Relaxed structures: F-43m BP(111)A on Pbam Ca2SnO4(010)

4 cells of BP(111)A on 2 of Ca2SnO4(010), with [1-10] along [001]; the film is strained by +3.7% and +2.1% in the plane and −0.6% along its normal. The learned potential PET-MAD placed the film on the substrate, for up to three pairs of terminations. DFT then relaxed up to 6 Å on each side of the interface, with the rest of the substrate held and the rest of the film rigid, and the same atoms of each slab alone.

The interface (36 B, 16 Ca, 32 O, 36 P and 8 Sn atoms), relaxed in r2SCAN+rVV10:
128
Lattice="-6.5358 0 0 -3.2679 -5.7479 0 0 0 56" pbc="T T F"
O -8.17 -5.042 7.221
O -4.902 -5.042 7.221
Ca -6.535 -3.573 7.224
Ca -3.267 -3.573 7.224
O -4.902 -2.159 8.201
O -1.634 -2.159 8.201
Ca -6.535 -0.454 8.349
Ca -3.267 -0.454 8.349
O -6.537 -4.192 9.669
O -3.269 -4.192 9.669
Sn -8.17 -2.888 10.106
Sn -4.902 -2.888 10.106
O -6.536 -1.583 10.579
O -3.268 -1.583 10.579
Ca -6.536 -5.345 11.862
Ca -3.268 -5.345 11.862
O -8.17 -3.66 11.974
O -4.902 -3.66 11.974
O -4.902 -0.786 13.073
O -1.634 -0.786 13.073
Ca -6.536 -2.471 13.185
Ca -3.268 -2.471 13.185
O -6.536 -4.443 14.469
O -3.268 -4.443 14.469
Sn -4.902 0 14.944
Sn -1.634 0 14.944
O -6.536 -1.305 15.419
O -3.268 -1.305 15.419
Ca -6.536 -3.277 16.703
Ca -3.268 -3.277 16.703
O -8.17 -4.962 16.814
O -4.902 -4.962 16.814
O -4.902 -2.088 17.914
O -1.634 -2.088 17.914
Ca -6.536 -0.403 18.025
Ca -3.268 -0.403 18.025
O -6.536 -4.179 19.309
O -3.268 -4.179 19.309
Sn -4.902 -2.874 19.784
Sn -1.634 -2.874 19.784
O -6.536 -1.568 20.258
O -3.268 -1.568 20.259
Ca -6.523 -5.342 21.524
Ca -3.283 -5.342 21.524
O -4.903 -3.647 21.632
O -8.17 -3.667 21.66
O -1.635 -0.85 22.76
O -4.904 -0.747 22.803
Ca -6.511 -2.466 22.874
Ca -3.294 -2.465 22.87
O -6.421 -4.502 23.926
O -3.383 -4.499 23.926
Sn -8.171 -5.444 24.515
Sn -4.902 -5.701 24.564
O -6.568 -1.417 25.089
O -3.251 -1.419 25.082
B -6.539 -1.686 26.497
B -3.277 -1.681 26.485
B -8.165 -4.724 26.657
P -6.626 -3.594 27.187
P -3.137 -3.58 27.194
P -4.903 -0.8 27.342
P -1.629 -0.8 27.253
B -6.549 -3.592 29.157
B -3.255 -3.594 29.16
B -1.636 -0.696 29.204
B -4.901 -0.761 29.257
P -6.545 -5.503 29.842
P -3.258 -5.505 29.842
P -4.902 -2.656 29.843
P -1.631 -2.624 29.84
B -6.536 -5.506 31.807
B -3.268 -5.506 31.807
B -4.902 -2.632 31.807
B -1.634 -2.632 31.807
P -8.17 -4.544 32.443
P -4.902 -4.544 32.443
P -6.536 -1.67 32.443
P -3.268 -1.67 32.443
B -8.17 -4.548 34.405
B -4.902 -4.548 34.405
B -6.536 -1.674 34.405
B -3.268 -1.674 34.405
P -6.536 -3.586 35.041
P -3.268 -3.586 35.041
P -4.902 -0.712 35.041
P -1.634 -0.712 35.041
B -6.536 -3.59 37.003
B -3.268 -3.59 37.003
B -4.902 -0.716 37.003
B -1.634 -0.716 37.003
P -6.536 -5.502 37.639
P -3.268 -5.502 37.639
P -4.902 -2.628 37.639
P -1.634 -2.628 37.639
B -6.536 -5.506 39.601
B -3.268 -5.506 39.601
B -4.902 -2.632 39.601
B -1.634 -2.632 39.601
P -8.17 -4.544 40.237
P -4.902 -4.544 40.237
P -6.536 -1.67 40.237
P -3.268 -1.67 40.237
B -8.17 -4.548 42.199
B -4.902 -4.548 42.199
B -6.536 -1.674 42.199
B -3.268 -1.674 42.199
P -6.536 -3.586 42.835
P -3.268 -3.586 42.835
P -4.902 -0.712 42.835
P -1.634 -0.712 42.835
B -6.564 -3.591 44.796
B -3.262 -3.594 44.782
B -4.913 -0.681 44.787
B -1.641 -0.704 44.832
P -4.907 -2.609 45.27
P -6.547 -5.494 45.484
P -3.269 -5.486 45.496
P -1.648 -2.627 45.475
B -4.889 -2.613 47.099
B -6.62 -5.453 47.509
B -3.198 -5.434 47.514
B -1.637 -2.722 47.5
P -4.913 -4.44 48.065
P -6.465 -1.706 48.057
P -3.318 -1.714 48.055
P -8.169 -4.538 48.254
B -4.898 -2.615 48.841

The strained slab of F-43m BP(111)A alone (36 B and 36 P atoms), relaxed in r2SCAN+rVV10:
72
Lattice="-6.5358 0 0 -3.2679 -5.7479 0 0 0 35.84" pbc="T T F"
B -8.177 -4.43 7.032
B -6.616 -1.684 7.033
B -3.202 -1.685 7.034
P -6.477 -3.581 7.137
P -3.341 -3.581 7.138
P -1.641 -0.611 7.117
P -4.908 -0.68 7.264
B -6.528 -3.569 9.187
B -3.287 -3.569 9.188
B -1.64 -0.68 9.182
B -4.907 -0.687 9.275
P -6.53 -5.469 9.842
P -3.285 -5.47 9.842
P -4.908 -2.609 9.844
P -1.64 -2.603 9.828
B -6.541 -5.472 11.809
B -3.273 -5.472 11.809
B -4.907 -2.598 11.809
B -1.639 -2.598 11.809
P -8.175 -4.51 12.444
P -4.907 -4.51 12.444
P -6.541 -1.636 12.444
P -3.273 -1.636 12.444
B -8.175 -4.514 14.407
B -4.907 -4.514 14.407
B -6.541 -1.64 14.407
B -3.273 -1.64 14.407
P -6.541 -3.552 15.043
P -3.273 -3.552 15.043
P -4.907 -0.678 15.043
P -1.639 -0.678 15.043
B -6.541 -3.556 17.005
B -3.273 -3.556 17.005
B -4.907 -0.682 17.005
B -1.639 -0.682 17.005
P -6.541 -5.468 17.641
P -3.273 -5.468 17.641
P -4.907 -2.594 17.641
P -1.639 -2.594 17.641
B -6.541 -5.472 19.603
B -3.273 -5.472 19.603
B -4.907 -2.598 19.603
B -1.639 -2.598 19.603
P -8.175 -4.51 20.239
P -4.907 -4.51 20.239
P -6.541 -1.636 20.239
P -3.273 -1.636 20.239
B -8.175 -4.514 22.201
B -4.907 -4.514 22.201
B -6.541 -1.64 22.201
B -3.273 -1.64 22.201
P -6.541 -3.552 22.837
P -3.273 -3.552 22.837
P -4.907 -0.678 22.837
P -1.639 -0.678 22.837
B -6.569 -3.557 24.798
B -3.268 -3.56 24.784
B -1.647 -0.67 24.834
B -4.919 -0.647 24.789
P -4.912 -2.575 25.272
P -6.552 -5.46 25.486
P -3.274 -5.452 25.498
P -1.654 -2.593 25.477
B -4.895 -2.579 27.101
B -6.625 -5.419 27.511
B -3.204 -5.4 27.516
B -1.642 -2.688 27.502
P -4.918 -4.406 28.067
P -6.47 -1.672 28.059
P -3.323 -1.68 28.056
P -8.175 -4.504 28.255
B -4.903 -2.581 28.843

The interface (36 B, 16 Ca, 32 O, 36 P and 8 Sn atoms), relaxed in r2SCAN+rVV10:
128
Lattice="-6.5358 0 0 -3.2679 -5.7479 0 0 0 56" pbc="T T F"
O -6.536 -4.664 7.051
O -3.268 -4.664 7.051
Sn -4.903 -0.036 7.662
Sn -1.635 -0.036 7.662
O -6.536 -1.327 8.03
O -3.268 -1.327 8.03
Ca -6.536 -3.281 9.232
Ca -3.268 -3.281 9.232
O -8.171 -4.953 9.487
O -4.904 -4.953 9.487
O -4.904 -2.093 10.499
O -1.636 -2.093 10.499
Ca -6.537 -0.406 10.684
Ca -3.269 -0.406 10.684
O -6.536 -4.179 11.93
O -3.268 -4.179 11.93
Sn -4.902 -2.874 12.372
Sn -1.634 -2.874 12.372
O -6.536 -1.569 12.847
O -3.268 -1.569 12.847
Ca -6.536 -5.345 14.131
Ca -3.268 -5.345 14.131
O -8.17 -3.66 14.243
O -4.902 -3.66 14.243
O -4.902 -0.786 15.342
O -1.634 -0.786 15.342
Ca -6.536 -2.471 15.454
Ca -3.268 -2.471 15.454
O -6.536 -4.443 16.737
O -3.268 -4.443 16.737
Sn -4.902 0 17.212
Sn -1.634 0 17.212
O -6.536 -1.305 17.688
O -3.268 -1.305 17.688
Ca -6.536 -3.277 18.971
Ca -3.268 -3.277 18.971
O -8.17 -4.962 19.083
O -4.902 -4.962 19.083
O -4.902 -2.087 20.191
O -1.634 -2.087 20.191
Ca -6.536 -0.399 20.279
Ca -3.268 -0.404 20.268
O -6.536 -4.195 21.59
O -3.267 -4.18 21.593
Sn -8.163 -2.888 22.04
Sn -4.908 -2.888 22.04
O -6.535 -1.577 22.554
O -3.268 -1.564 22.566
Ca -3.267 -5.356 23.833
Ca -6.536 -5.304 23.802
O -8.171 -3.669 23.924
O -4.899 -3.67 23.924
Ca -3.266 -2.319 24.903
Ca -6.533 -2.486 25.143
O -4.916 -0.695 25.118
O -1.621 -0.694 25.117
B -4.858 -0.583 26.594
B -1.683 -0.581 26.591
B -3.272 -3.486 27.18
P -6.538 -5.339 27.254
P -3.27 -5.415 27.357
P -4.902 -2.524 27.369
P -1.632 -2.525 27.36
B -6.541 -5.407 29.251
B -3.273 -5.448 29.338
B -4.913 -2.55 29.336
B -1.641 -2.55 29.333
P -8.173 -4.468 29.946
P -4.911 -4.467 29.947
P -3.276 -1.57 29.947
P -6.544 -1.598 29.969
B -8.178 -4.463 31.92
B -4.91 -4.463 31.92
B -6.544 -1.589 31.92
B -3.276 -1.589 31.92
P -6.544 -3.502 32.556
P -3.276 -3.502 32.556
P -4.91 -0.628 32.556
P -1.642 -0.628 32.556
B -6.544 -3.505 34.518
B -3.276 -3.505 34.518
B -4.91 -0.631 34.518
B -1.642 -0.631 34.518
P -6.544 -5.418 35.154
P -3.276 -5.418 35.154
P -4.91 -2.544 35.154
P -1.642 -2.544 35.154
B -6.544 -5.421 37.116
B -3.276 -5.421 37.116
B -4.91 -2.547 37.116
B -1.642 -2.547 37.116
P -8.177 -4.46 37.752
P -4.91 -4.46 37.752
P -6.544 -1.586 37.752
P -3.276 -1.586 37.752
B -8.178 -4.463 39.714
B -4.91 -4.463 39.714
B -6.544 -1.589 39.714
B -3.276 -1.589 39.714
P -6.544 -3.502 40.35
P -3.276 -3.502 40.35
P -4.91 -0.628 40.35
P -1.642 -0.628 40.35
B -6.544 -3.505 42.312
B -3.276 -3.505 42.312
B -4.91 -0.631 42.312
B -1.642 -0.631 42.312
P -6.544 -5.418 42.948
P -3.276 -5.418 42.948
P -4.91 -2.544 42.948
P -1.642 -2.544 42.948
B -6.551 -5.409 44.945
B -3.287 -5.386 44.9
B -4.904 -2.551 44.895
B -1.67 -2.548 44.909
P -6.549 -1.567 45.383
P -8.189 -4.451 45.597
P -4.91 -4.443 45.609
P -3.29 -1.584 45.588
B -6.531 -1.571 47.212
B -8.261 -4.41 47.622
B -4.84 -4.391 47.627
B -3.279 -1.679 47.614
P -6.554 -3.397 48.179
P -4.96 -0.672 48.168
P -1.571 -0.663 48.17
P -3.275 -3.495 48.367
B -6.54 -1.572 48.955

The interface (36 B, 16 Ca, 32 O, 36 P and 8 Sn atoms), relaxed in r2SCAN+rVV10:
128
Lattice="-6.5358 0 0 -3.2679 -5.7479 0 0 0 56" pbc="T T F"
O -8.17 -5.042 7.351
O -4.902 -5.042 7.351
Ca -6.535 -3.573 7.354
Ca -3.267 -3.573 7.354
O -4.902 -2.159 8.33
O -1.634 -2.159 8.33
Ca -6.535 -0.454 8.479
Ca -3.267 -0.454 8.479
O -6.537 -4.192 9.799
O -3.269 -4.192 9.799
Sn -8.17 -2.888 10.235
Sn -4.902 -2.888 10.235
O -6.536 -1.583 10.709
O -3.268 -1.583 10.709
Ca -6.536 -5.345 11.992
Ca -3.268 -5.345 11.992
O -8.17 -3.66 12.104
O -4.902 -3.66 12.104
O -4.902 -0.786 13.203
O -1.634 -0.786 13.203
Ca -6.536 -2.471 13.315
Ca -3.268 -2.471 13.315
O -6.536 -4.443 14.598
O -3.268 -4.443 14.598
Sn -4.902 0 15.073
Sn -1.634 0 15.073
O -6.536 -1.305 15.549
O -3.268 -1.305 15.549
Ca -6.536 -3.277 16.832
Ca -3.268 -3.277 16.832
O -8.17 -4.962 16.944
O -4.902 -4.962 16.944
O -4.902 -2.088 18.043
O -1.634 -2.088 18.043
Ca -6.536 -0.403 18.155
Ca -3.268 -0.403 18.155
O -6.536 -4.179 19.438
O -3.268 -4.179 19.438
Sn -4.902 -2.874 19.914
Sn -1.634 -2.874 19.914
O -3.252 -1.556 20.333
O -6.557 -1.546 20.422
Ca -6.507 -5.414 21.635
Ca -3.299 -5.252 21.706
O -8.15 -3.665 21.787
O -4.929 -3.655 21.758
Ca -6.569 -2.337 22.792
O -4.803 -0.896 22.892
O -1.762 -0.675 23.157
Ca -3.18 -2.519 23.335
O -3.258 -4.655 23.938
O -5.952 -3.66 24.543
Sn -4.934 -0.042 24.669
Sn -4.794 -5.384 24.998
P -7.463 -3.59 25.209
O -6.347 -1.139 25.607
O -3.111 -1.115 25.564
B -3.038 -1.258 27.038
B -4.564 -4.309 27.144
B -6.211 -1.245 27.084
B -7.717 -4.011 27.172
P -4.602 -2.316 27.671
P -9.409 -5.078 27.779
P -1.324 -2.153 27.801
P -6.206 -5.115 27.852
B -2.899 -5.077 29.748
B -4.579 -2.248 29.69
B -6.214 -5.099 29.786
B -1.313 -2.177 29.758
P -6.213 -3.174 30.38
P -2.934 -3.169 30.378
P -4.566 -0.325 30.383
P -1.292 -0.284 30.395
B -6.202 -3.178 32.35
B -2.934 -3.178 32.35
B -4.568 -0.304 32.35
B -1.3 -0.304 32.35
P -7.835 -4.14 32.986
P -4.568 -4.14 32.986
P -6.202 -1.266 32.986
P -2.934 -1.266 32.986
B -7.836 -4.136 34.949
B -4.568 -4.136 34.949
B -6.202 -1.262 34.949
B -2.934 -1.262 34.949
P -6.202 -5.098 35.584
P -2.934 -5.098 35.584
P -4.568 -2.224 35.584
P -1.3 -2.224 35.584
B -6.202 -5.094 37.547
B -2.934 -5.094 37.547
B -4.568 -2.22 37.547
B -1.3 -2.22 37.547
P -6.202 -3.182 38.182
P -2.934 -3.182 38.182
P -4.568 -0.308 38.182
P -1.3 -0.308 38.182
B -6.202 -3.178 40.145
B -2.934 -3.178 40.145
B -4.568 -0.304 40.145
B -1.3 -0.304 40.145
P -7.835 -4.14 40.78
P -4.568 -4.14 40.78
P -6.202 -1.266 40.78
P -2.934 -1.266 40.78
B -7.836 -4.136 42.743
B -4.568 -4.136 42.743
B -6.202 -1.262 42.743
B -2.934 -1.262 42.743
P -6.202 -5.098 43.378
P -2.934 -5.098 43.378
P -4.568 -2.224 43.378
P -1.3 -2.224 43.378
B -6.201 -5.1 45.328
B -2.933 -5.089 45.349
B -4.558 -2.23 45.349
B -1.307 -2.229 45.35
P -6.201 -3.179 45.975
P -2.931 -3.187 45.966
P -4.575 -0.319 45.979
P -1.29 -0.318 45.979
B -6.2 -3.651 47.848
B -2.931 -3.191 47.891
B -4.174 -0.089 47.855
B -1.686 -0.089 47.859
P -7.861 -4.139 48.673
P -4.538 -4.138 48.669
P -2.93 -1.31 48.679

The strained slab of F-43m BP(111)A alone (36 B and 36 P atoms), relaxed in r2SCAN+rVV10:
72
Lattice="-6.5358 0 0 -3.2679 -5.7479 0 0 0 36" pbc="T T F"
P -2.93 -5.067 6.503
B -8.019 -4.226 7.922
B -4.376 -4.225 7.923
B -6.198 -1.012 7.928
B -2.93 -1.236 8.214
P -6.198 -5.068 8.393
P -4.574 -2.201 8.392
P -1.287 -2.201 8.392
P -2.93 -5.073 8.901
B -6.198 -5.077 10.478
B -4.565 -2.201 10.478
B -1.296 -2.201 10.478
B -2.93 -5.074 10.752
P -6.198 -3.165 11.12
P -2.93 -3.145 11.183
P -4.548 -0.299 11.185
P -1.311 -0.299 11.185
B -6.196 -3.168 13.142
B -2.928 -3.168 13.142
B -4.562 -0.294 13.142
B -1.294 -0.294 13.142
P -7.83 -4.13 13.777
P -4.562 -4.13 13.777
P -6.196 -1.256 13.777
P -2.928 -1.256 13.777
B -7.83 -4.126 15.74
B -4.562 -4.126 15.74
B -6.196 -1.252 15.74
B -2.928 -1.252 15.74
P -6.196 -5.088 16.376
P -2.928 -5.088 16.376
P -4.562 -2.214 16.376
P -1.294 -2.214 16.376
B -6.196 -5.084 18.338
B -2.928 -5.084 18.338
B -4.562 -2.21 18.338
B -1.294 -2.21 18.338
P -6.196 -3.172 18.974
P -2.928 -3.172 18.974
P -4.562 -0.298 18.974
P -1.294 -0.298 18.974
B -6.196 -3.168 20.936
B -2.928 -3.168 20.936
B -4.562 -0.294 20.936
B -1.294 -0.294 20.936
P -7.83 -4.13 21.572
P -4.562 -4.13 21.572
P -6.196 -1.256 21.572
P -2.928 -1.256 21.572
B -7.83 -4.126 23.534
B -4.562 -4.126 23.534
B -6.196 -1.252 23.534
B -2.928 -1.252 23.534
P -6.196 -5.088 24.17
P -2.928 -5.088 24.17
P -4.562 -2.214 24.17
P -1.294 -2.214 24.17
B -6.196 -5.09 26.12
B -2.928 -5.079 26.141
B -4.553 -2.221 26.141
B -1.301 -2.219 26.141
P -6.195 -3.169 26.767
P -2.926 -3.177 26.758
P -4.569 -0.309 26.77
P -1.285 -0.308 26.77
B -6.195 -3.641 28.64
B -4.168 -0.079 28.647
B -2.926 -3.181 28.683
B -1.681 -0.079 28.65
P -7.856 -4.129 29.464
P -4.533 -4.128 29.461
P -2.925 -1.3 29.47
